Relaxed surfaces of CsTe4Y16Ni14Bi14 (Pm)

Miller indices refer to the conventional cell with roughly a = 7.8 Å, b = 4.5 Å, c = 35.0 Å, beta = 85.7°. A slab's termination, or an adsorbate's site, needn't be the most stable one. Unless it was free, the lattice is the bulk crystal's, which may come from another functional.

A (210) slab (56 Bi, 4 Cs, 56 Ni, 16 Te and 64 Y atoms), relaxed in r2SCAN+rVV10 with the first 71 atoms held:
196
Lattice="11.9851 0 0 1.7044 35.0057 0 0 0 28.1415" pbc="T T F"
Ni 0.856 14.52 11.928
Te 7.711 32.025 11.939
Y 3.412 4.188 12.001
Ni 10.274 21.966 12.005
Y 0.856 11.731 12.085
Ni 7.708 29.364 12.086
Y 10.273 19.187 12.161
Y 7.706 26.643 12.237
Bi 0.856 6.196 12.397
Bi 10.273 13.619 12.474
Ni 10.272 10.84 12.63
Bi 7.705 21.067 12.551
Bi 5.133 28.532 12.621
Ni 7.704 18.284 12.707
Y 10.27 8.045 12.785
Ni 5.137 25.738 12.784
Y 7.704 15.502 12.863
Y 5.136 22.956 12.939
Y 2.563 30.588 12.998
Te 10.276 2.704 13.094
Bi 7.703 9.936 13.176
Ni 7.703 7.125 13.334
Bi 5.136 17.385 13.253
Bi 2.569 24.832 13.33
Ni 5.135 14.604 13.409
Te 11.982 32.123 13.41
Y 7.715 4.264 13.509
Ni 2.568 22.05 13.486
Y 5.134 11.814 13.565
Y 2.567 19.271 13.641
Ni 11.984 29.454 13.563
Y 11.985 26.721 13.718
Bi 5.134 6.271 13.877
Bi 2.566 13.703 13.954
Bi 11.984 21.151 14.031
Ni 2.566 10.923 14.111
Bi 9.422 28.605 14.114
Cs 5.119 0.028 14.212
Ni 11.983 18.368 14.187
Y 2.567 8.128 14.269
Y 11.982 15.585 14.343
Ni 9.416 25.819 14.264
Y 9.415 23.04 14.419
Y 6.853 30.612 14.495
Te 2.559 2.808 14.561
Bi 11.982 10.018 14.656
Bi 9.414 17.469 14.733
Ni 11.981 7.209 14.814
Bi 6.846 24.916 14.809
Ni 9.413 14.687 14.889
Te 4.283 32.192 14.9
Y 11.969 4.355 14.961
Y 9.413 11.898 15.045
Ni 6.846 22.133 14.965
Ni 4.279 29.531 15.046
Y 6.845 19.354 15.121
Y 4.278 26.81 15.197
Bi 9.413 6.363 15.358
Bi 6.845 13.786 15.434
Bi 4.277 21.234 15.511
Ni 6.844 11.007 15.59
Bi 1.705 28.699 15.581
Y 6.842 8.212 15.746
Ni 4.276 18.451 15.667
Ni 1.709 25.905 15.744
Y 4.276 15.669 15.823
Y 1.708 23.123 15.9
Y 11.12 30.755 15.959
Te 6.848 2.871 16.054
Bi 4.275 10.103 16.137
Bi 1.707 17.552 16.213
Bi 4.314 28.153 8.219
Te 9.315 2.965 8.379
Ni 9.253 10.262 8.43
Y 9.358 7.771 8.503
Bi 6.708 9.681 8.514
Ni 6.67 17.671 8.533
Cs 1.755 34.945 8.475
Y 6.84 15.2 8.563
Bi 4.132 17.072 8.596
Y 4.256 22.729 8.643
Ni 4.163 25.517 8.555
Bi 1.647 24.515 8.728
Y 1.827 30.074 8.704
Te 11.253 31.604 8.662
Ni 6.863 6.996 9.148
Y 4.271 11.583 9.191
Ni 4.29 14.344 9.175
Bi 4.285 6.095 9.306
Bi 1.686 13.416 9.347
Y 1.715 19.025 9.268
Ni 1.753 21.817 9.254
Y 11.159 26.451 9.333
Y 6.821 4.232 9.377
Bi 11.118 20.861 9.425
Ni 11.155 29.152 9.352
Bi 8.565 28.261 9.565
Y 1.747 7.806 9.832
Te 1.718 2.899 9.902
Ni 1.764 10.7 9.874
Y 11.144 15.239 9.891
Ni 11.19 18.135 9.951
Y 8.576 22.682 9.966
Ni 8.607 25.581 10.027
Bi 11.237 9.8 10.064
Y 6.032 30.18 10.056
Bi 8.665 17.239 10.176
Bi 6.081 24.695 10.235
Te 3.535 31.903 10.337
Y 11.115 4.11 10.539
Ni 11.102 7.056 10.475
Ni 8.557 14.458 10.502
Y 8.573 11.614 10.554
Y 6.01 19.057 10.635
Ni 5.981 21.934 10.566
Ni 3.454 29.239 10.652
Y 3.419 26.488 10.762
Bi 8.59 6.107 11.006
Bi 6.026 13.49 11.027
Cs 10.333 34.877 11.028
Ni 5.967 10.779 11.143
Bi 3.473 20.935 11.083
Ni 3.408 18.205 11.219
Bi 12.875 28.392 11.209
Y 5.998 7.989 11.322
Ni 12.79 25.636 11.301
Y 3.445 15.397 11.358
Y 12.862 22.842 11.444
Y 10.288 30.437 11.496
Te 5.983 2.558 11.648
Bi 3.44 9.817 11.705
Ni 3.398 7.06 11.837
Bi 0.885 17.252 11.771
Bi 10.29 24.694 11.846
Ni 4.249 7.319 16.336
Bi 11.164 24.968 16.266
Ni 1.678 14.81 16.404
Y 1.713 12.006 16.544
Ni 11.111 22.235 16.465
Ni 8.537 29.603 16.501
Te 8.513 32.269 16.499
Y 4.295 4.445 16.591
Y 11.134 19.44 16.626
Y 8.598 26.842 16.679
Bi 1.693 6.482 16.785
Bi 11.129 13.888 16.905
Bi 8.571 21.317 16.974
Bi 6.022 28.694 16.955
Ni 11.08 11.172 17.093
Y 11.094 8.4 17.205
Ni 8.514 18.592 17.158
Ni 5.983 25.992 17.23
Y 8.54 15.811 17.299
Y 5.97 23.233 17.38
Te 10.922 2.927 17.451
Y 3.381 30.796 17.466
Cs 1.624 0.203 17.593
Bi 8.488 10.165 17.659
Bi 5.931 17.581 17.73
Y 8.454 4.701 17.821
Ni 8.563 7.401 17.805
Ni 12.708 29.642 17.811
Ni 5.994 14.809 17.855
Ni 3.43 22.268 17.945
Bi 3.369 25.07 17.868
Y 5.992 12.109 18.072
Y 3.442 19.561 18.14
Y 12.795 27.003 18.098
Te 12.838 32.128 18.198
Bi 5.981 6.684 18.432
Ni 3.304 11.212 18.371
Bi 3.413 13.995 18.529
Ni 12.734 18.654 18.453
Ni 10.218 26.042 18.502
Bi 12.855 21.424 18.606
Y 3.361 8.41 18.654
Y 0.815 15.863 18.736
Bi 10.261 28.8 18.661
Y 10.281 23.259 18.798
Y 7.757 30.666 18.859
Ni 0.658 7.598 19.041
Y 0.639 4.698 19.059
Ni 10.161 14.977 19.133
Te 3.252 3.448 19.228
Ni 7.609 22.384 19.205
Ni 5.304 29.629 19.201
Bi 0.85 10.354 19.268
Bi 10.275 17.761 19.341
Y 10.15 12.137 19.379
Y 7.595 19.557 19.446
Bi 7.794 25.135 19.41
Y 5.298 26.956 19.479
Bi 10.245 6.664 19.728
Bi 7.731 14.086 19.828
Bi 5.181 21.512 19.915
Te 5.099 31.875 19.975

A (211) slab (56 Bi, 4 Cs, 56 Ni, 16 Te and 64 Y atoms), relaxed in r2SCAN+rVV10 with the first 89 atoms held:
196
Lattice="11.9851 0 0 5.1326 34.9643 0 0 0 30.0156" pbc="T T F"
Y 4.287 4.31 12.398
Ni 6.846 22.076 12.398
Ni 4.275 7.175 12.466
Bi 4.275 9.99 12.547
Bi 6.846 24.861 12.478
Y 6.853 30.564 12.647
Cs 1.691 0.029 12.739
Y 4.276 15.562 12.705
Ni 4.276 18.348 12.786
Bi 1.705 6.278 12.934
Bi 4.277 21.134 12.866
Y 4.278 26.716 13.025
Y 13.691 11.828 13.092
Ni 16.264 29.44 13.105
Ni 13.692 14.621 13.173
Te 16.268 32.104 13.184
Te 11.116 2.77 13.322
Bi 13.693 17.405 13.253
Y 13.693 22.983 13.413
Y 11.124 8.095 13.482
Ni 13.694 25.768 13.493
Ni 11.123 10.894 13.561
Bi 11.123 13.677 13.641
Bi 13.69 28.565 13.567
Y 11.124 19.251 13.8
Y 8.541 4.277 13.852
Ni 8.553 7.134 13.947
Ni 11.125 22.034 13.88
Bi 8.553 9.946 14.028
Bi 11.126 24.818 13.961
Y 11.12 30.582 14.118
Y 8.554 15.52 14.187
Ni 8.555 18.306 14.268
Bi 8.556 21.092 14.348
Bi 5.985 6.244 14.417
Y 8.557 26.669 14.508
Y 5.985 11.786 14.575
Ni 8.556 29.405 14.584
Ni 5.985 14.579 14.655
Bi 5.986 17.363 14.735
Te 8.554 32.077 14.658
Te 3.42 2.706 14.816
Y 5.987 22.941 14.894
Y 3.414 8.054 14.96
Ni 3.416 10.852 15.043
Ni 5.988 25.724 14.975
Bi 3.416 13.635 15.122
Bi 5.994 28.512 15.061
Y 3.417 19.209 15.282
Y 0.858 4.226 15.362
Ni 12.832 7.091 15.43
Ni 3.418 21.991 15.362
Bi 15.403 24.777 15.442
Bi 12.832 9.905 15.51
Y 15.41 30.48 15.611
Y 12.832 15.478 15.669
Ni 12.833 18.263 15.749
Cs 15.38 34.909 15.703
Bi 12.834 21.05 15.829
Bi 10.262 6.194 15.898
Y 12.834 26.632 15.989
Y 10.263 11.744 16.056
Ni 10.264 14.536 16.137
Ni 12.836 29.356 16.068
Te 12.84 32.019 16.148
Bi 10.264 17.321 16.217
Te 7.688 2.686 16.286
Y 7.695 8.011 16.446
Y 10.265 22.899 16.376
Ni 7.694 10.809 16.525
Ni 10.266 25.684 16.457
Bi 10.262 28.481 16.531
Bi 7.695 13.593 16.604
Y 5.113 4.193 16.816
Y 7.695 19.167 16.764
Ni 7.696 21.949 16.844
Ni 5.125 7.049 16.911
Bi 7.698 24.734 16.925
Bi 5.125 9.862 16.992
Y 7.691 30.498 17.081
Y 5.126 15.435 17.151
Ni 5.127 18.221 17.231
Bi 5.127 21.008 17.311
Bi 2.557 6.16 17.381
Y 2.557 11.702 17.539
Y 5.129 26.584 17.471
Ni 5.128 29.321 17.548
Ni 2.557 14.494 17.619
Te 5.126 31.992 17.622
Te 15.376 31.765 8.201
Y 5.977 30.484 8.418
Y 15.441 26.738 8.686
Ni 15.432 29.356 8.9
Bi 12.853 28.524 9.027
Y 12.879 23.061 9.09
Bi 10.304 24.868 9.344
Ni 12.916 25.786 9.269
Y 10.305 19.357 9.483
Bi 7.738 21.163 9.744
Ni 10.351 22.106 9.651
Y 10.328 30.255 9.706
Y 7.73 15.638 9.87
Cs 5.25 0.364 9.999
Ni 7.779 18.392 10.039
Y 7.758 26.675 9.957
Te 7.861 32.084 10.024
Bi 5.165 17.446 10.141
Te 2.47 3.248 10.194
Y 5.148 11.932 10.241
Ni 7.722 29.415 10.234
Ni 5.202 14.682 10.432
Y 5.208 22.981 10.363
Bi 2.587 13.74 10.532
Y 2.557 8.198 10.618
Ni 5.152 25.79 10.561
Y 14.619 19.27 10.747
Bi 5.184 28.522 10.676
Ni 2.609 10.982 10.788
Bi 11.996 10.064 10.894
Ni 14.572 22.089 10.943
Bi 14.632 24.825 11.036
Y 11.962 4.536 11.148
Y 12.043 15.553 11.134
Y 14.55 30.599 11.106
Ni 12.015 7.351 11.197
Bi 9.431 6.427 11.317
Ni 12.002 18.373 11.325
Bi 12.057 21.118 11.42
Y 9.463 11.832 11.527
Y 11.992 26.678 11.541
Te 11.921 32.069 11.517
Te 6.882 3.173 11.647
Ni 11.958 29.421 11.636
Ni 9.426 14.65 11.713
Bi 9.484 17.398 11.805
Y 6.875 8.106 11.925
Y 9.427 23.001 11.909
Ni 9.37 25.795 11.987
Ni 6.83 10.939 12.112
Bi 9.412 28.522 12.132
Bi 6.903 13.679 12.193
Y 6.858 19.281 12.3
Bi 2.557 17.273 17.67
Te 11.935 2.644 17.796
Y 14.493 22.881 17.855
Y 11.985 8.001 17.958
Ni 11.946 10.794 18.046
Ni 14.556 25.647 17.99
Bi 11.967 13.551 18.062
Bi 14.58 28.393 18.067
Y 11.917 19.163 18.24
Ni 9.384 7.025 18.437
Ni 11.965 21.92 18.373
Y 12.071 30.235 18.445
Y 9.393 4.152 18.453
Bi 9.391 9.824 18.459
Bi 11.994 24.692 18.511
Y 9.34 15.441 18.627
Bi 6.811 6.173 18.814
Ni 9.392 18.194 18.762
Cs 11.735 34.858 18.825
Bi 9.407 20.974 18.904
Y 9.473 26.495 18.915
Ni 9.305 29.216 18.862
Y 6.772 11.725 19.006
Te 4.039 2.573 19.174
Ni 6.82 14.475 19.154
Bi 6.827 17.254 19.295
Y 6.881 22.769 19.297
Ni 6.751 25.621 19.257
Y 4.186 8.036 19.379
Bi 6.915 28.304 19.388
Te 9.69 31.569 19.538
Ni 4.254 10.781 19.563
Ni 4.175 21.906 19.632
Y 1.586 4.3 19.687
Bi 4.249 13.537 19.687
Y 4.289 19.045 19.672
Ni 1.701 7.027 19.94
Bi 4.351 24.582 19.865
Ni 13.59 18.178 19.997
Bi 1.675 9.85 20.088
Y 13.699 15.331 20.056
Bi 13.756 20.862 20.26
Ni 11.013 14.463 20.385
Bi 11.132 6.214 20.473
Y 11.113 11.618 20.463
Bi 11.179 17.145 20.643
Ni 8.432 10.744 20.772
Y 5.762 4.182 20.921
Y 8.544 7.878 20.856
Te 8.35 2.878 20.958
Bi 8.593 13.432 21.033
Ni 5.795 7.091 21.137
Bi 6.025 9.738 21.422
Bi 3.392 6.091 21.766

A (211) slab (56 Bi, 4 Cs, 56 Ni, 16 Te and 64 Y atoms), relaxed in r2SCAN+rVV10 with the first 72 atoms held:
196
Lattice="11.9851 0 0 5.1326 34.9643 0 0 0 28.1344" pbc="T T F"
Y 5.136 23.068 11.919
Y 2.567 8.18 11.989
Ni 5.137 25.853 12
Ni 2.566 10.978 12.067
Bi 2.566 13.761 12.147
Bi 5.133 28.65 12.074
Y 14.552 19.336 12.306
Y 11.969 4.361 12.359
Ni 14.553 22.118 12.387
Ni 11.981 7.218 12.454
Bi 11.982 10.031 12.535
Bi 14.554 24.903 12.468
Y 14.548 30.666 12.624
Y 11.982 15.604 12.694
Ni 11.983 18.39 12.774
Bi 9.413 6.328 12.924
Bi 11.984 21.176 12.854
Y 11.985 26.753 13.014
Y 9.413 11.87 13.082
Ni 11.984 29.489 13.091
Ni 9.413 14.663 13.162
Bi 9.414 17.448 13.242
Te 11.982 32.161 13.165
Te 6.848 2.79 13.322
Y 9.415 23.025 13.401
Y 6.842 8.138 13.467
Ni 6.844 10.936 13.549
Ni 9.416 25.808 13.482
Bi 6.845 13.719 13.629
Bi 9.422 28.596 13.568
Y 6.845 19.293 13.788
Y 4.287 4.31 13.868
Ni 4.275 7.175 13.936
Ni 6.846 22.076 13.868
Bi 6.846 24.861 13.948
Bi 4.275 9.99 14.017
Y 6.853 30.564 14.118
Cs 1.691 0.029 14.21
Y 4.276 15.562 14.176
Ni 4.276 18.348 14.256
Bi 4.277 21.134 14.336
Bi 1.705 6.278 14.405
Y 4.278 26.716 14.495
Y 13.691 11.828 14.563
Ni 13.692 14.621 14.643
Ni 16.264 29.44 14.575
Bi 13.693 17.405 14.723
Te 16.268 32.104 14.655
Te 11.116 2.77 14.793
Y 13.693 22.983 14.883
Y 11.124 8.095 14.953
Ni 11.123 10.894 15.031
Ni 13.694 25.768 14.963
Bi 13.69 28.565 15.038
Bi 11.123 13.677 15.111
Y 8.541 4.277 15.322
Y 11.124 19.251 15.27
Ni 8.553 7.134 15.418
Ni 11.125 22.034 15.351
Bi 11.126 24.818 15.431
Bi 8.553 9.946 15.498
Y 11.12 30.582 15.588
Y 8.554 15.52 15.658
Ni 8.555 18.306 15.738
Bi 8.556 21.092 15.818
Bi 5.985 6.244 15.888
Y 5.985 11.786 16.045
Y 8.557 26.669 15.978
Ni 5.985 14.579 16.125
Ni 8.556 29.405 16.055
Te 8.554 32.077 16.128
Bi 5.986 17.363 16.205
Cs 8.573 0.391 8.438
Bi 8.485 6.754 8.43
Y 11.105 15.746 8.408
Bi 11.033 21.209 8.368
Y 13.685 30.468 8.36
Te 11.201 31.993 8.379
Bi 8.489 17.52 8.649
Ni 11.006 18.54 8.555
Te 5.844 3.169 8.749
Y 11.162 26.803 8.674
Y 8.564 11.976 8.755
Ni 8.601 14.759 8.93
Ni 11.174 29.461 8.88
Bi 5.992 13.835 9.014
Y 8.593 23.12 9.029
Bi 8.588 28.624 9
Y 5.94 8.306 9.077
Ni 6.05 11.091 9.336
Bi 6.018 24.942 9.336
Ni 8.64 25.891 9.26
Bi 3.414 10.154 9.425
Y 6.021 19.417 9.399
Ni 6.015 22.19 9.648
Y 3.423 15.591 9.687
Bi 3.441 21.199 9.739
Y 6.087 30.394 9.687
Y 3.453 4.563 9.766
Ni 3.444 7.392 9.751
Bi 12.893 6.405 9.878
Te 15.565 32.116 9.926
Y 12.885 11.93 10.04
Ni 3.468 18.479 10.01
Y 15.475 26.731 9.968
Ni 12.838 14.755 10.224
Bi 12.916 17.572 10.167
Ni 15.415 29.496 10.205
Te 10.303 3.061 10.268
Y 12.907 23.038 10.288
Y 10.391 8.205 10.366
Ni 10.266 11.046 10.635
Ni 12.854 25.867 10.554
Bi 10.322 13.759 10.693
Bi 12.903 28.579 10.671
Y 7.734 4.39 10.797
Y 10.268 19.34 10.823
Ni 7.729 7.317 10.949
Ni 10.288 22.157 10.901
Bi 10.347 24.873 11.011
Cs 5.191 0.113 11.111
Bi 7.756 10.021 11.079
Y 10.283 30.609 11.128
Y 7.717 15.618 11.201
Ni 7.651 18.43 11.285
Bi 7.738 21.193 11.4
Bi 5.208 6.383 11.505
Y 7.717 26.755 11.523
Y 5.148 11.914 11.588
Ni 7.696 29.494 11.626
Te 7.666 32.148 11.55
Ni 5.09 14.717 11.655
Bi 5.146 17.438 11.748
Te 2.557 2.76 11.907
Te 3.373 2.664 16.266
Y 3.406 8.106 16.435
Y 5.997 22.929 16.402
Ni 3.376 10.897 16.547
Ni 5.959 25.723 16.47
Bi 5.977 28.475 16.503
Bi 3.414 13.636 16.572
Y 3.44 19.21 16.781
Ni 3.396 22.005 16.846
Y 0.856 4.244 16.903
Ni 12.821 7.12 16.92
Bi 15.412 24.764 16.893
Bi 12.811 9.93 16.966
Y 12.799 15.529 17.146
Y 15.395 30.57 17.125
Bi 12.854 21.058 17.229
Bi 10.286 6.246 17.268
Ni 12.815 18.319 17.254
Y 12.762 26.59 17.444
Y 10.183 11.817 17.532
Ni 10.257 14.556 17.648
Ni 12.858 29.302 17.567
Cs 15.198 34.938 17.601
Te 12.796 31.88 17.726
Bi 10.208 17.326 17.809
Y 7.614 8.111 17.932
Y 10.207 22.924 17.867
Ni 10.226 25.67 17.935
Ni 7.656 10.833 18.009
Te 7.533 3.015 18.084
Y 4.861 4.426 18.058
Bi 10.268 28.447 18.055
Ni 4.988 7.195 18.2
Bi 7.656 13.634 18.198
Y 7.646 19.22 18.193
Ni 7.584 21.953 18.162
Y 7.746 30.353 18.407
Y 5.102 15.433 18.55
Ni 5.061 18.247 18.526
Bi 7.71 24.723 18.539
Bi 5.108 9.934 18.625
Ni 5.01 29.235 18.829
Ni 2.447 14.533 18.903
Y 5.184 26.503 18.92
Bi 2.564 6.278 19.01
Y 2.55 11.723 18.973
Bi 5.152 20.983 18.98
Ni 14.469 25.649 19.221
Ni 11.875 10.874 19.291
Bi 2.609 17.267 19.341
Y 14.608 22.814 19.312
Y 12.036 8.017 19.381
Bi 14.607 28.294 19.357
Te 5.302 31.659 19.413
Te 11.988 2.908 19.465
Ni 12.146 22.016 19.518
Y 9.611 4.453 19.584
Ni 9.592 7.291 19.558
Bi 12.013 13.541 19.557
Y 12.114 19.126 19.573
Bi 12.031 24.609 19.897
Bi 9.435 9.852 19.988
